Relaxed structures: Fm-3m Au(111) on P6/mmm LaZn5(0001)

13 cells of Au(111) on 4 of LaZn5(0001), with [13-4] along [11-20]; the film is strained by +3.2% and +3.2% in the plane and −4.2% along its normal. The learned potential PET-MAD placed the film on the substrate, for up to three pairs of terminations. DFT then relaxed up to 6 Å on each side of the interface, with the rest of the substrate held and the rest of the film rigid, and the same atoms of each slab alone.

The interface (Au65La12Zn60), relaxed in r2SCAN+rVV10:
137
Lattice="10.8196 0 0 -5.4098 9.3701 0 0 0 35.84" pbc="T T F"
La 0.001 0.002 7.037
La 5.41 0.002 7.037
Zn 2.709 1.568 7.03
Zn 8.118 1.568 7.03
Zn 0 3.121 7.027
Zn 5.41 3.121 7.027
La -2.704 4.687 7.037
La 2.706 4.687 7.037
Zn 0.004 6.253 7.03
Zn 5.414 6.253 7.03
Zn -2.705 7.806 7.027
Zn 2.705 7.806 7.027
Zn 2.696 0 9.115
Zn 8.106 0 9.115
Zn -1.352 2.342 9.12
Zn 1.349 2.341 9.117
Zn 4.058 2.342 9.12
Zn 6.758 2.341 9.117
Zn -0.009 4.685 9.115
Zn 5.401 4.685 9.115
Zn -4.057 7.027 9.12
Zn -1.356 7.026 9.117
Zn 1.353 7.027 9.12
Zn 4.053 7.026 9.117
La 0 0.002 11.223
La 5.41 0.002 11.223
Zn 2.702 1.559 11.213
Zn 8.112 1.559 11.213
Zn 0.001 3.123 11.213
Zn 5.411 3.123 11.213
La -2.705 4.687 11.223
La 2.705 4.687 11.223
Zn -0.003 6.244 11.213
Zn 5.407 6.244 11.213
Zn -2.704 7.808 11.213
Zn 2.706 7.808 11.213
Zn 2.7 0.001 13.304
Zn -1.35 2.345 13.31
Zn 1.344 2.35 13.313
Zn 4.051 2.345 13.316
Zn 6.769 2.339 13.309
Zn -0.001 4.684 13.335
Zn 5.41 4.681 13.298
Zn -4.058 7.027 13.311
Zn -1.356 7.015 13.31
Zn 1.353 7.02 13.303
Zn 4.058 7.032 13.313
Zn 2.71 9.366 13.317
La 5.43 0.032 15.303
La -2.681 4.705 15.336
La 2.684 4.683 15.335
La 5.386 9.306 15.342
Zn 2.639 1.532 15.393
Zn 8.168 1.564 15.419
Zn -0.022 3.087 15.445
Zn 5.442 3.202 15.4
Zn 5.396 6.159 15.406
Zn 0.013 6.296 15.428
Zn 2.687 7.778 15.423
Zn -2.664 7.851 15.404
Zn 6.727 2.207 17.416
Zn 4.032 2.352 17.354
Zn -3.991 7.011 17.421
Zn 1.366 2.545 17.521
Zn 4.113 6.834 17.547
Zn 2.514 0.112 17.559
Zn 9.418 2.328 17.595
Zn 0.037 4.78 17.552
Zn 1.35 7.05 17.553
Zn -1.36 7.15 17.561
Zn 2.654 9.267 17.581
Zn 5.47 4.536 17.836
Au 5.458 0.099 18.347
Au 2.776 4.65 18.435
Au -2.598 4.956 18.382
Au 5.364 8.963 18.378
Au 5.974 6.282 19.723
Au -0.012 6.428 19.725
Au 2.786 7.358 19.726
Au 8.866 0.959 19.784
Au 1.423 1.435 19.785
Au 4.112 2.33 19.843
Au 6.826 3.046 19.785
Au -0.592 3.557 19.757
Au -2.122 8.482 19.769
Au -0.081 0.277 21.914
Au 3.702 4.035 21.927
Au -1.379 5.368 21.92
Au 1.626 5.981 21.931
Au 4.457 6.864 21.927
Au -3.474 7.472 21.926
Au -0.395 8.176 21.938
Au 2.925 0.92 22.016
Au 5.784 1.672 21.971
Au 8.676 2.567 21.988
Au 0.916 3.17 21.985
Au 6.545 4.697 21.966
Au 2.38 8.978 21.965
Au 4.521 0.543 24.223
Au 7.434 1.264 24.223
Au -0.472 1.984 24.223
Au 2.441 2.705 24.223
Au 5.354 3.426 24.223
Au 8.267 4.147 24.223
Au 0.36 4.867 24.223
Au 3.273 5.588 24.223
Au 6.186 6.309 24.223
Au -1.721 7.03 24.223
Au 1.192 7.751 24.223
Au 4.105 8.471 24.223
Au -3.801 9.192 24.223
Au 6.186 0.059 26.492
Au 9.099 0.779 26.492
Au 1.193 1.5 26.492
Au 4.106 2.221 26.492
Au 7.019 2.942 26.492
Au -0.888 3.663 26.492
Au 2.025 4.383 26.492
Au 4.938 5.104 26.492
Au -2.969 5.825 26.492
Au -0.056 6.546 26.492
Au 2.857 7.266 26.492
Au 5.77 7.987 26.492
Au -2.136 8.708 26.492
Au -0.055 0.299 28.805
Au 2.858 1.02 28.805
Au 5.771 1.74 28.805
Au 8.684 2.461 28.805
Au 0.778 3.182 28.805
Au 3.691 3.903 28.805
Au 6.604 4.623 28.805
Au -1.303 5.344 28.805
Au 1.61 6.065 28.805
Au 4.523 6.786 28.805
Au -3.384 7.506 28.805
Au -0.471 8.227 28.805
Au 2.442 8.948 28.805

The strained slab of Fm-3m Au(111) alone (Au65), relaxed in r2SCAN+rVV10:
65
Lattice="10.8196 0 0 -5.4098 9.3701 0 0 0 22.4" pbc="T T F"
Au 6.214 0.055 6.693
Au 9.127 0.776 6.693
Au 1.22 1.497 6.693
Au 4.133 2.218 6.693
Au 7.046 2.938 6.693
Au -0.86 3.659 6.693
Au 2.053 4.38 6.693
Au 4.966 5.101 6.693
Au -2.941 5.821 6.693
Au -0.028 6.542 6.693
Au 2.885 7.263 6.693
Au 5.798 7.984 6.693
Au -2.109 8.704 6.693
Au -0.032 0.303 8.955
Au 2.881 1.023 8.955
Au 5.794 1.744 8.955
Au 8.707 2.465 8.955
Au 0.8 3.186 8.955
Au 3.713 3.906 8.955
Au 6.626 4.627 8.955
Au -1.281 5.348 8.955
Au 1.632 6.069 8.955
Au 4.545 6.79 8.955
Au -3.361 7.51 8.955
Au -0.448 8.231 8.955
Au 2.465 8.952 8.955
Au 4.528 0.529 11.198
Au 7.441 1.25 11.198
Au -0.466 1.971 11.198
Au 2.447 2.692 11.198
Au 5.36 3.412 11.198
Au 8.273 4.133 11.198
Au 0.367 4.854 11.198
Au 3.28 5.575 11.198
Au 6.193 6.295 11.198
Au -1.714 7.016 11.198
Au 1.199 7.737 11.198
Au 4.112 8.458 11.198
Au -3.795 9.178 11.198
Au 6.193 0.045 13.467
Au 9.106 0.766 13.467
Au 1.199 1.487 13.467
Au 4.112 2.207 13.467
Au 7.025 2.928 13.467
Au -0.881 3.649 13.467
Au 2.032 4.37 13.467
Au 4.945 5.09 13.467
Au -2.962 5.811 13.467
Au -0.049 6.532 13.467
Au 2.864 7.253 13.467
Au 5.777 7.974 13.467
Au -2.13 8.694 13.467
Au -0.048 0.285 15.78
Au 2.865 1.006 15.78
Au 5.778 1.727 15.78
Au 8.691 2.447 15.78
Au 0.784 3.168 15.78
Au 3.697 3.889 15.78
Au 6.61 4.61 15.78
Au -1.296 5.331 15.78
Au 1.617 6.051 15.78
Au 4.53 6.772 15.78
Au -3.377 7.493 15.78
Au -0.464 8.214 15.78
Au 2.449 8.934 15.78

The interface (Au65La12Zn60), relaxed in r2SCAN+rVV10:
137
Lattice="10.8196 0 0 -5.4098 9.3701 0 0 0 35.84" pbc="T T F"
Zn 1.353 2.348 6.948
Zn 4.053 2.34 6.949
Zn 6.762 2.348 6.948
Zn 9.463 2.34 6.949
Zn 0 4.683 6.95
Zn 5.41 4.683 6.95
Zn -1.352 7.034 6.948
Zn 1.348 7.025 6.949
Zn 4.057 7.034 6.948
Zn 6.758 7.025 6.949
Zn -2.705 9.368 6.95
Zn 2.705 9.368 6.95
La 0.001 0.001 9.039
La 5.411 0.001 9.039
La -2.704 4.686 9.039
La 2.706 4.686 9.039
Zn 2.703 1.562 9.115
Zn 8.112 1.562 9.115
Zn 0.001 3.123 9.114
Zn 5.411 3.123 9.114
Zn -0.002 6.247 9.115
Zn 5.407 6.247 9.115
Zn -2.704 7.808 9.114
Zn 2.706 7.808 9.114
Zn 2.705 0 11.16
Zn 8.115 0 11.16
Zn -1.351 2.341 11.161
Zn 1.353 2.344 11.162
Zn 4.059 2.341 11.161
Zn 6.763 2.344 11.162
Zn 0 4.685 11.16
Zn 5.41 4.685 11.16
Zn -4.056 7.026 11.161
Zn -1.352 7.029 11.162
Zn 1.354 7.026 11.161
Zn 4.058 7.029 11.162
Zn 8.116 1.559 13.248
La 2.704 4.686 13.229
La 8.108 4.686 13.235
Zn -0.005 6.247 13.246
Zn 5.399 6.249 13.245
La -5.406 9.363 13.231
La 0.005 9.369 13.229
Zn 2.701 1.561 13.291
Zn 0.021 3.111 13.265
Zn 5.398 3.107 13.259
Zn -2.698 7.826 13.26
Zn 2.713 7.808 13.253
Zn 8.133 0.004 15.323
Zn -1.346 2.347 15.316
Zn 6.764 2.336 15.338
Zn 0.001 4.689 15.332
Zn 5.401 4.679 15.31
Zn -1.353 7.036 15.314
Zn 1.352 7.022 15.322
Zn 4.062 7.019 15.325
Zn 6.75 7.034 15.329
Zn 2.711 0.013 15.387
Zn 1.379 2.332 15.39
Zn 4.044 2.322 15.385
La -2.705 4.69 17.309
Zn 8.22 1.587 17.418
Zn 0.063 3.053 17.401
Zn 5.333 3.102 17.398
La 2.655 4.775 17.371
Zn 5.364 6.145 17.419
Zn -0.069 6.324 17.412
Zn 2.715 7.806 17.405
Zn -2.67 7.875 17.403
La 5.364 9.284 17.381
La 0.105 9.361 17.373
Zn 2.707 1.562 17.623
Au 6.753 2.294 19.431
Au 0.043 4.693 19.427
Au 6.738 7.042 19.423
Au 8.213 0.011 19.577
Au -0.95 2.175 19.599
Au 5.061 4.418 19.576
Au 4.03 6.943 19.591
Au 1.307 7.088 19.585
Au -1.393 7.421 19.581
Au 1.538 0.437 19.841
Au 4.266 1.077 19.843
Au 2.336 3.136 19.841
Au 8.121 4.661 20.198
Au 6.097 0.521 21.893
Au 1.911 5.006 21.889
Au 5.519 8.498 21.882
Au 2.704 7.801 22.03
Au 8.916 1.287 22.056
Au 0.989 1.964 22.088
Au 3.936 2.817 22.087
Au 6.739 3.36 22.101
Au -0.863 4.139 22.098
Au 4.793 5.657 22.053
Au -3.144 6.525 22.089
Au -0.171 7.07 22.056
Au -2.22 9.218 22.091
Au 7.7 0.095 24.316
Au -0.207 0.815 24.316
Au 2.706 1.536 24.316
Au 5.619 2.257 24.316
Au 8.532 2.978 24.316
Au 0.625 3.699 24.316
Au 3.538 4.419 24.316
Au 6.451 5.14 24.316
Au -1.455 5.861 24.316
Au 1.458 6.582 24.316
Au 4.371 7.302 24.316
Au -3.536 8.023 24.316
Au -0.623 8.744 24.316
Au 1.458 0.331 26.584
Au 4.371 1.052 26.584
Au 7.284 1.773 26.584
Au -0.623 2.494 26.584
Au 2.29 3.214 26.584
Au 5.203 3.935 26.584
Au 8.116 4.656 26.584
Au 0.21 5.377 26.584
Au 3.123 6.097 26.584
Au 6.036 6.818 26.584
Au -1.871 7.539 26.584
Au 1.042 8.26 26.584
Au 3.955 8.98 26.584
Au 6.037 0.571 28.897
Au 8.95 1.292 28.897
Au 1.043 2.013 28.897
Au 3.956 2.734 28.897
Au 6.869 3.454 28.897
Au -1.038 4.175 28.897
Au 1.875 4.896 28.897
Au 4.788 5.617 28.897
Au -3.118 6.338 28.897
Au -0.205 7.058 28.897
Au 2.708 7.779 28.897
Au 5.621 8.5 28.897
Au -2.286 9.221 28.897
